Relaxed structures from a DFT study of gaseous AlMe3(SMe2); name: (dimethyl sulfide)trimethylaluminium

They can include metastable forms and fragments. An ion may have rearranged or come apart. Learned potentials proposed many of the starting structures.

The neutral form of AlMe3(SMe2) (1 Al, 5 C, 15 H and 1 S atoms, singlet), relaxed in ωB97X-D3(BJ):
22
pbc="F F F"
Al -0.346 -0.331 -0.937
C -2.054 -1.313 -0.831
H -2.578 -1.299 -1.804
H -2.755 -0.876 -0.098
H -1.916 -2.375 -0.562
C -0.462 1.639 -1.077
H -1.312 2.071 -0.522
H 0.451 2.176 -0.76
H -0.617 1.914 -2.137
C 1.197 -1.199 -1.813
H 2.127 -0.607 -1.74
H 1.002 -1.338 -2.891
H 1.409 -2.203 -1.404
C -0.659 0.551 2.271
S 0.386 -0.621 1.403
C 1.953 0.252 1.403
H -1.684 0.159 2.226
H -0.625 1.53 1.776
H -0.345 0.634 3.32
H 1.848 1.229 0.913
H 2.318 0.373 2.432
H 2.661 -0.364 0.833

The cation of AlMe3(SMe2) (1 Al, 5 C, 15 H and 1 S atoms, charge +1, doublet), relaxed in ωB97X-D3(BJ):
22
pbc="F F F"
Al -0.186 -0.038 -0.839
C -1.849 -1.677 -1.073
H -1.966 -1.562 -2.157
H -2.615 -1.238 -0.425
H -1.281 -2.539 -0.706
C -1.246 1.546 -1.171
H -2.145 1.616 -0.538
H -0.643 2.454 -0.995
H -1.577 1.579 -2.222
C 1.285 -0.936 -1.716
H 2.211 -0.341 -1.62
H 1.087 -1.048 -2.795
H 1.491 -1.939 -1.31
C -0.241 1.342 2.173
S 0.093 -0.294 1.504
C 1.875 -0.441 1.703
H -1.311 1.542 2.031
H 0.355 2.108 1.662
H -0.015 1.329 3.248
H 2.398 0.391 1.214
H 2.102 -0.461 2.778
H 2.178 -1.394 1.251

The anion of AlMe3(SMe2) (1 Al, 5 C, 15 H and 1 S atoms, charge -1, doublet), relaxed in ωB97X-D3(BJ):
22
pbc="F F F"
Al -0.295 -0.535 -0.868
C -1.966 -1.548 -1.309
H -2.332 -1.301 -2.324
H -2.785 -1.316 -0.602
H -1.806 -2.642 -1.276
C -0.592 1.453 -0.922
H -1.491 1.753 -0.351
H 0.263 2.028 -0.518
H -0.74 1.797 -1.965
C 1.248 -1.025 -2.056
H 2.168 -0.464 -1.806
H 1.019 -0.805 -3.118
H 1.492 -2.102 -1.989
C -0.704 1.675 3.007
S 0.247 -1.151 1.293
C 1.828 -0.275 1.445
H -1.651 1.254 3.349
H -0.612 1.991 1.967
H 0.2 1.478 3.587
H 1.722 0.792 1.194
H 2.193 -0.347 2.482
H 2.591 -0.709 0.78

The neutral form of AlMe2(SMe2) (1 Al, 4 C, 12 H and 1 S atoms, doublet), relaxed in ωB97X-D3(BJ):
18
pbc="F F F"
Al -0.68 -1.019 -0.335
C -0.629 -2.004 1.385
H -1.148 -2.974 1.286
H 0.41 -2.226 1.689
H -1.118 -1.471 2.218
C 0.47 -1.687 -1.805
H 0.556 -0.989 -2.655
H 0.061 -2.628 -2.212
H 1.491 -1.91 -1.445
C 0.526 1.994 -1.091
S 0.7 0.92 0.335
C -0.378 1.739 1.512
H -0.529 2.058 -1.393
H 1.108 1.541 -1.905
H 0.929 2.991 -0.864
H -0.393 1.118 2.417
H -1.397 1.813 1.106
H 0.019 2.734 1.758

The cation of AlMe2(SMe2) (1 Al, 4 C, 12 H and 1 S atoms, charge +1, singlet), relaxed in ωB97X-D3(BJ):
18
pbc="F F F"
Al 0.082 -1.204 -0.09
C -0.71 -1.948 1.492
H -0.944 -3.017 1.36
H -0.04 -1.857 2.364
H -1.652 -1.434 1.749
C 0.467 -1.61 -1.927
H -0.152 -1.003 -2.61
H 0.267 -2.669 -2.154
H 1.523 -1.407 -2.175
C 0.591 1.908 -1.11
S 0.865 0.957 0.393
C -0.326 1.646 1.552
H -0.461 1.869 -1.421
H 1.234 1.477 -1.889
H 0.898 2.945 -0.92
H -0.268 1.048 2.471
H -1.344 1.617 1.143
H -0.03 2.68 1.773

The anion of AlMe2(SMe2) (1 Al, 4 C, 12 H and 1 S atoms, charge -1, singlet), relaxed in ωB97X-D3(BJ):
18
pbc="F F F"
Al -1.252 -0.928 -0.312
C -0.761 -2.301 1.136
H -1.191 -3.278 0.828
H 0.333 -2.448 1.24
H -1.176 -2.076 2.137
C 0.127 -1.498 -1.741
H 0.185 -0.845 -2.632
H -0.195 -2.498 -2.103
H 1.151 -1.627 -1.334
C 0.871 1.787 -0.93
S 0.875 0.978 0.672
C -0.225 2.084 1.561
H -0.153 1.782 -1.337
H 1.513 1.192 -1.594
H 1.262 2.814 -0.857
H -0.347 1.676 2.574
H -1.21 2.087 1.067
H 0.193 3.101 1.625
